Relaxed structures from a DFT study of Cu substituting for Ni at the (110) twin boundary in MnP-type NiSi

They can include metastable forms and reference structures, such as a clean host or a free molecule. Learned potentials proposed many of the starting structures, and made any amorphous part.

A bicrystal and its third vector (CuNi71Si72), relaxed in r2SCAN:
144
Lattice="5.5689 6.1081 -0.0072 -5.5689 6.1081 -0.0053 -0.0042 -0.0256 25.0797" pbc="T T T"
Ni -0.31 5.52 0.013
Ni 2.471 8.548 -0.009
Ni -0.309 11.628 0.002
Si -0.964 3.303 0.417
Si -0.964 9.41 0.404
Si -1.761 6.999 0.967
Si 3.808 6.999 0.972
Ni 0.386 1.612 1.333
Ni -2.458 4.824 1.309
Ni 3.111 4.823 1.301
Ni 0.386 7.719 1.331
Si -4.616 5.466 1.937
Si 0.953 5.464 1.927
Si 1.888 3.076 2.236
Si 1.888 9.183 2.234
Ni -0.346 3.759 2.737
Ni -0.347 9.868 2.722
Ni -3.113 6.897 2.859
Ni 2.456 6.897 2.862
Si -0.906 1.531 3.274
Si -0.906 7.641 3.261
Si -1.848 5.167 3.638
Si 3.719 5.166 3.63
Ni -2.44 2.943 4.198
Ni -5.225 5.923 4.17
Ni 0.346 5.924 4.157
Ni -2.442 9.051 4.187
Si 0.943 3.67 4.646
Si 0.947 9.774 4.638
Si -3.713 7.346 5.084
Si 1.856 7.347 5.088
Ni -0.342 1.972 5.53
Ni -0.341 8.078 5.517
Ni -3.119 5.089 5.578
Ni 2.447 5.093 5.573
Si -0.924 5.811 6.075
Si 4.643 5.816 6.071
Si -1.866 9.476 6.441
Si -1.858 3.369 6.461
Ni 0.337 4.09 6.947
Ni 0.343 10.205 6.926
Ni -2.444 7.208 6.996
Ni 3.126 7.208 7.003
Si 0.922 1.827 7.438
Si 0.926 7.945 7.438
Si -3.723 5.508 7.882
Si 1.837 5.514 7.881
Ni -0.341 6.242 8.326
Ni 2.427 3.255 8.363
Ni 5.229 6.227 8.351
Ni 2.44 9.363 8.359
Si -0.969 10.111 8.811
Si -0.934 4.014 8.894
Si 3.688 7.643 9.26
Si -1.868 7.662 9.261
Ni 0.328 2.288 9.663
Ni 0.319 8.417 9.671
Ni -2.415 5.436 9.793
Ni 3.126 5.417 9.804
Si -4.619 6.133 10.289
Si 0.891 6.104 10.29
Si 1.833 3.709 10.605
Si 1.868 9.82 10.585
Ni -0.328 4.348 11.233
Ni -3.151 7.577 11.207
Ni 2.385 7.573 11.196
Cu -0.361 10.515 11.211
Si -1.015 2.166 11.56
Si -0.993 8.253 11.581
Si -1.835 5.849 12.142
Si 3.683 5.915 12.18
Ni 0.294 0.566 12.548
Ni -2.487 3.626 12.537
Ni 3.102 3.641 12.52
Ni 0.309 6.654 12.556
Si 0.971 2.774 12.954
Si 0.986 8.843 13.023
Si -3.822 5.185 13.525
Si 1.739 5.159 13.539
Ni -3.12 7.352 13.847
Ni -0.4 4.454 13.887
Ni 2.461 7.326 13.859
Ni -0.386 10.554 13.869
Si -0.962 6.713 14.476
Si 4.62 6.699 14.487
Si -1.898 2.986 14.788
Si -1.893 9.097 14.771
Ni 0.339 2.302 15.275
Ni 0.346 8.406 15.3
Ni -2.467 5.269 15.413
Ni 3.107 5.267 15.417
Si 0.893 4.525 15.823
Si 0.901 10.636 15.82
Si -3.724 7.004 16.176
Si 1.846 6.997 16.196
Ni 2.435 3.118 16.739
Ni -0.353 6.245 16.706
Ni 5.218 6.244 16.713
Ni 2.437 9.227 16.746
Si -0.95 2.393 17.203
Si -0.953 8.502 17.198
Si -1.867 4.827 17.644
Si 3.702 4.826 17.64
Ni 0.332 4.094 18.077
Ni -2.458 7.085 18.124
Ni 3.114 7.084 18.134
Ni 0.332 10.201 18.078
Si -4.653 6.364 18.615
Si 0.914 6.363 18.624
Si 1.852 2.698 19.007
Si 1.852 8.805 19.01
Ni -0.344 1.977 19.507
Ni -0.345 8.085 19.497
Ni -3.134 4.967 19.557
Ni 2.435 4.966 19.553
Si -0.937 4.233 19.998
Si -0.936 10.341 19.986
Si -1.851 6.665 20.425
Si 3.719 6.666 20.431
Ni -2.449 2.812 20.926
Ni -5.235 5.94 20.892
Ni 0.333 5.939 20.886
Ni -2.449 8.92 20.913
Si 0.924 2.055 21.445
Si 0.925 8.162 21.446
Si -3.698 4.532 21.815
Si 1.87 4.531 21.808
Ni -0.336 3.787 22.224
Ni -0.336 9.895 22.211
Ni -3.139 6.758 22.342
Ni 2.43 6.757 22.348
Si -0.905 6.076 22.836
Si 4.665 6.076 22.842
Si -1.842 8.465 23.144
Si -1.842 2.357 23.156
Ni 3.161 4.612 23.744
Ni 0.317 1.717 23.776
Ni -2.408 4.612 23.751
Ni 0.317 7.825 23.775
Si 1.015 3.893 24.106
Si 1.014 10.001 24.106
Si -3.756 6.305 24.661
Si 1.813 6.305 24.667
Ni -3.102 8.523 25.066
